Relaxed surfaces of Ba2PdFe3As4 (P42/mcm)

Miller indices refer to the conventional cell with roughly a = 5.8 Å, c = 12.6 Å. A slab's termination, or an adsorbate's site, needn't be the most stable one. Unless it was free, the lattice is the bulk crystal's, which may come from another functional.

A (001) slab (8 As, 4 Ba, 6 Fe and 2 Pd atoms, net moment 4.8 μB), relaxed in r2SCAN:
20
Lattice="5.7626 0 0 0 5.8801 0 0 0 28.571" pbc="T T F"
Ba 4.419 4.462 8.364
As 4.254 1.508 9.729
As 1.525 4.367 9.712
Fe 2.853 0.028 11.097
Fe 0.02 2.911 11.075
Fe 2.876 2.916 11.079
Pd 0.021 5.868 11.128
As 4.25 4.361 12.407
As 1.51 1.526 12.461
Ba 4.377 1.438 14.298
Ba 1.386 4.442 14.273
As 4.252 4.354 16.11
As 1.512 1.519 16.164
Pd 5.742 0.012 17.443
Fe 2.887 2.964 17.492
Fe 5.743 2.969 17.496
Fe 2.909 5.852 17.474
As 1.508 4.372 18.842
As 4.238 1.513 18.859
Ba 1.344 1.418 20.207

A (001) slab (8 As, 4 Ba, 6 Fe and 2 Pd atoms, net moment 5.9 μB), relaxed in r2SCAN with the first 8 atoms held:
20
Lattice="5.7626 0 0 0 5.8801 0 0 0 26.7112" pbc="T T F"
Ba 1.386 1.437 12.426
Ba 4.377 4.443 12.426
As 4.254 1.518 14.286
As 1.509 4.362 14.286
Pd 0 0 15.618
Fe 2.881 0 15.618
Fe 0 2.94 15.618
Fe 2.881 2.94 15.618
As 1.525 1.511 8.016
As 4.237 4.369 8.016
Fe 0 2.94 9.237
Pd 0 0 9.293
Fe 2.881 0 9.279
Fe 2.881 2.94 9.253
As 4.24 1.527 10.562
As 1.523 4.353 10.562
As 1.508 1.503 17.033
As 4.254 4.377 17.033
Ba 4.364 1.447 18.446
Ba 1.398 4.434 18.446

A (113) slab (32 As, 16 Ba, 24 Fe and 8 Pd atoms, net moment 25.1 μB), relaxed in r2SCAN:
80
Lattice="8.233 0 0 3.8673 17.7637 0 0 0 26.1562" pbc="T T F"
As 4.255 4.406 8.21
Fe 4.134 6.761 8.157
Fe 6.073 15.633 8.303
Fe 10.212 15.593 8.322
As 8.301 4.391 8.475
Pd 8.315 6.874 8.476
As 10.186 13.195 8.509
Ba 2.191 1.831 8.646
As 2.216 8.027 8.633
As 6.263 13.239 8.553
As 4.013 16.843 8.575
As 8.133 16.792 8.57
Ba 6.26 1.763 8.656
Ba 4.128 10.742 8.738
As 6.091 7.846 8.845
Ba 8.217 10.573 8.829
Fe 6.226 5.417 9.31
Fe 2.264 5.552 9.261
Fe 8.281 14.42 9.314
Pd 4.09 14.298 9.388
Pd 4.163 4.08 10.731
Fe 8.235 3.992 10.848
Fe 10.229 12.913 10.916
Fe 6.08 12.858 10.975
As 8.41 1.665 11.329
As 4.238 1.609 11.411
As 6.121 10.466 11.512
As 10.392 10.547 11.48
Ba 6.051 16.63 11.511
Ba 10.285 16.672 11.549
Ba 8.304 7.792 11.594
As 2.035 4.966 11.72
Ba 4.14 7.74 11.676
As 8.187 13.966 11.719
As 6.287 5.013 11.759
As 4.036 13.841 11.859
Fe 2.203 2.616 12.269
Fe 6.331 2.615 12.256
Fe 4.158 11.515 12.386
Pd 8.238 11.529 12.362
Fe 4.241 1.127 13.77
Pd 8.394 1.113 13.794
Fe 6.196 10.026 13.887
Fe 10.301 10.027 13.9
As 8.23 16.565 14.297
As 2.112 7.629 14.397
As 6.365 7.676 14.436
As 4.08 16.439 14.437
Ba 4.259 4.902 14.48
As 2.279 2.176 14.644
Ba 8.328 4.85 14.562
Ba 10.215 13.733 14.607
Ba 6.216 13.775 14.645
As 6.24 2.095 14.676
As 4.162 11.033 14.745
As 8.222 10.977 14.827
Fe 6.186 17.548 15.182
Fe 10.271 17.493 15.24
Fe 8.397 8.65 15.308
Pd 4.236 8.561 15.426
Fe 2.173 7.225 16.846
Fe 3.985 15.986 16.843
Pd 8.176 16.108 16.769
Fe 6.135 7.089 16.895
Ba 8.415 2.068 17.327
As 2.308 4.796 17.312
Ba 4.271 1.9 17.418
As 6.184 4.615 17.523
Ba 6.208 10.811 17.51
Ba 10.373 10.878 17.5
As 4.134 13.613 17.586
As 8.253 13.562 17.582
As 6.003 17.166 17.604
As 10.314 17.21 17.647
Pd 8.317 5.768 17.68
As 8.332 8.251 17.681
Fe 10.288 14.813 17.834
As 4.144 8.236 17.946
Fe 6.193 14.773 17.853
Fe 4.266 5.881 17.999
